Relaxed surfaces of NaCdSb (Pnma)

Miller indices refer to the conventional cell with roughly a = 8.0 Å, b = 4.8 Å, c = 8.4 Å. A slab's termination, or an adsorbate's site, needn't be the most stable one. Unless it was free, the lattice is the bulk crystal's, which may come from another functional.

A (100) slab (8 Cd, 8 Na and 8 Sb atoms), relaxed in r2SCAN:
24
Lattice="4.7399 0 0 0 8.5269 0 0 0 30.5785" pbc="T T F"
Na 1.185 1.69 7.688
Sb 3.555 3.354 8.913
Cd 1.185 4.91 8.956
Sb 1.185 7.666 9.474
Cd 3.555 0.65 10.097
Na 3.555 5.816 11.183
Na 1.185 2.653 11.497
Cd 1.185 7.878 12.464
Sb 3.555 0.897 13.115
Sb 1.185 5.157 13.473
Cd 3.555 3.608 14.113
Na 3.555 7.001 15.168
Na 1.185 1.526 15.41
Cd 1.185 4.919 16.466
Sb 3.555 3.369 17.105
Sb 1.185 7.63 17.463
Cd 3.555 0.649 18.114
Na 3.555 5.874 19.082
Na 1.185 2.711 19.396
Cd 1.185 7.877 20.481
Sb 3.555 0.861 21.104
Cd 3.555 3.617 21.622
Sb 1.185 5.173 21.666
Na 3.555 6.837 22.89

A (100) slab (8 Cd, 8 Na and 8 Sb atoms), relaxed in r2SCAN:
24
Lattice="4.7399 0 0 0 8.5269 0 0 0 31.048" pbc="T T F"
Na 3.555 6.192 7.988
Sb 3.555 0.735 9.112
Cd 1.185 7.881 9.527
Sb 1.185 5.004 9.678
Cd 3.555 3.412 10.14
Na 3.555 6.969 11.585
Na 1.185 1.65 11.7
Cd 1.185 4.94 12.673
Sb 3.555 3.395 13.249
Sb 1.185 7.649 13.755
Cd 3.555 0.706 14.326
Na 3.555 5.773 15.424
Na 1.185 2.753 15.624
Cd 1.185 7.82 16.722
Sb 3.555 0.878 17.293
Sb 1.185 5.132 17.799
Cd 3.555 3.587 18.375
Na 3.555 6.877 19.348
Na 1.185 1.558 19.463
Cd 1.185 5.115 20.908
Sb 3.555 3.523 21.37
Cd 3.555 0.646 21.521
Sb 1.185 7.792 21.936
Na 1.185 2.335 23.06

A (101) slab (8 Cd, 8 Na and 8 Sb atoms), relaxed in r2SCAN:
24
Lattice="4.7399 0 0 0 11.6899 0 0 0 24.5586" pbc="T T F"
Na 3.555 2.15 7.169
Sb 1.185 11.545 7.288
Na 1.185 8.488 7.852
Sb 1.185 4.277 8.502
Cd 3.555 5.754 8.522
Cd 3.555 10.874 8.747
Cd 1.185 1.546 9.665
Sb 3.555 8.168 10.049
Cd 1.185 6.507 10.703
Na 1.185 10.258 11.242
Sb 3.555 0.947 11.286
Na 3.555 4.067 11.324
Na 1.185 2.153 13.234
Sb 1.185 5.273 13.273
Na 3.555 7.651 13.316
Cd 3.555 11.402 13.855
Sb 1.185 9.741 14.509
Cd 3.555 4.674 14.893
Cd 1.185 7.035 15.811
Cd 1.185 0.466 16.036
Sb 3.555 1.943 16.057
Na 3.555 9.422 16.706
Sb 3.555 6.365 17.27
Na 1.185 4.07 17.39

A (201) slab (12 Cd, 12 Na and 12 Sb atoms), relaxed in r2SCAN:
36
Lattice="4.7399 0 0 0 18.8355 0 0 0 24.7893" pbc="T T F"
Sb 1.185 17.243 7.263
Cd 3.555 18.5 7.937
Na 1.185 2.6 8.052
Cd 1.185 14.643 8.277
Sb 1.185 5.704 8.441
Na 1.185 11.24 8.365
Sb 3.555 13.18 8.887
Na 3.555 7.852 9.247
Cd 3.555 4.582 9.617
Sb 3.555 1.631 10.046
Na 3.555 16.131 10.125
Cd 1.185 18.667 10.097
Sb 1.185 9.542 11.009
Cd 3.555 11.265 11.08
Cd 1.185 6.553 11.217
Na 1.185 13.601 11.548
Na 1.185 3.213 11.82
Sb 1.185 16.703 12.192
Sb 3.555 5.528 12.597
Na 3.555 0.182 12.969
Na 3.555 8.63 13.241
Cd 3.555 15.677 13.572
Cd 1.185 10.966 13.71
Sb 3.555 12.688 13.78
Sb 1.185 1.764 14.743
Cd 3.555 3.563 14.692
Na 1.185 6.099 14.664
Cd 1.185 17.648 15.172
Na 1.185 14.378 15.542
Sb 1.185 9.051 15.902
Sb 3.555 16.527 16.348
Na 3.555 10.99 16.424
Cd 3.555 7.588 16.512
Na 3.555 0.795 16.738
Cd 1.185 3.73 16.853
Sb 3.555 4.987 17.527

A (010) slab (12 Cd, 12 Na and 12 Sb atoms), relaxed in r2SCAN:
36
Lattice="7.9966 0 0 0 8.5269 0 0 0 26.6697" pbc="T T F"
Sb 5.656 4.929 7.258
Sb 1.658 7.861 7.258
Na 3.843 1.634 7.586
Na 7.842 2.629 7.586
Cd 2.914 5.392 7.629
Cd 6.912 7.398 7.629
Sb 6.172 0.885 9.695
Sb 2.174 3.378 9.695
Cd 1.198 0.574 9.787
Cd 5.196 3.69 9.787
Na 0.153 5.724 9.947
Na 4.152 7.066 9.947
Na 3.883 1.573 12.107
Na 7.881 2.69 12.107
Cd 2.799 4.923 12.088
Cd 6.798 7.867 12.088
Sb 5.783 5.145 12.212
Sb 1.785 7.646 12.212
Sb 6.212 0.881 14.458
Sb 2.214 3.382 14.458
Cd 1.199 0.66 14.581
Cd 5.197 3.603 14.581
Na 0.116 5.836 14.563
Na 4.114 6.954 14.563
Na 3.845 1.461 16.723
Na 7.843 2.803 16.723
Cd 2.801 4.837 16.883
Cd 6.799 7.953 16.883
Sb 5.823 5.149 16.975
Sb 1.824 7.641 16.975
Cd 1.084 1.129 19.041
Cd 5.083 3.134 19.041
Na 0.155 5.897 19.084
Na 4.153 6.893 19.084
Sb 6.339 0.666 19.412
Sb 2.34 3.598 19.412
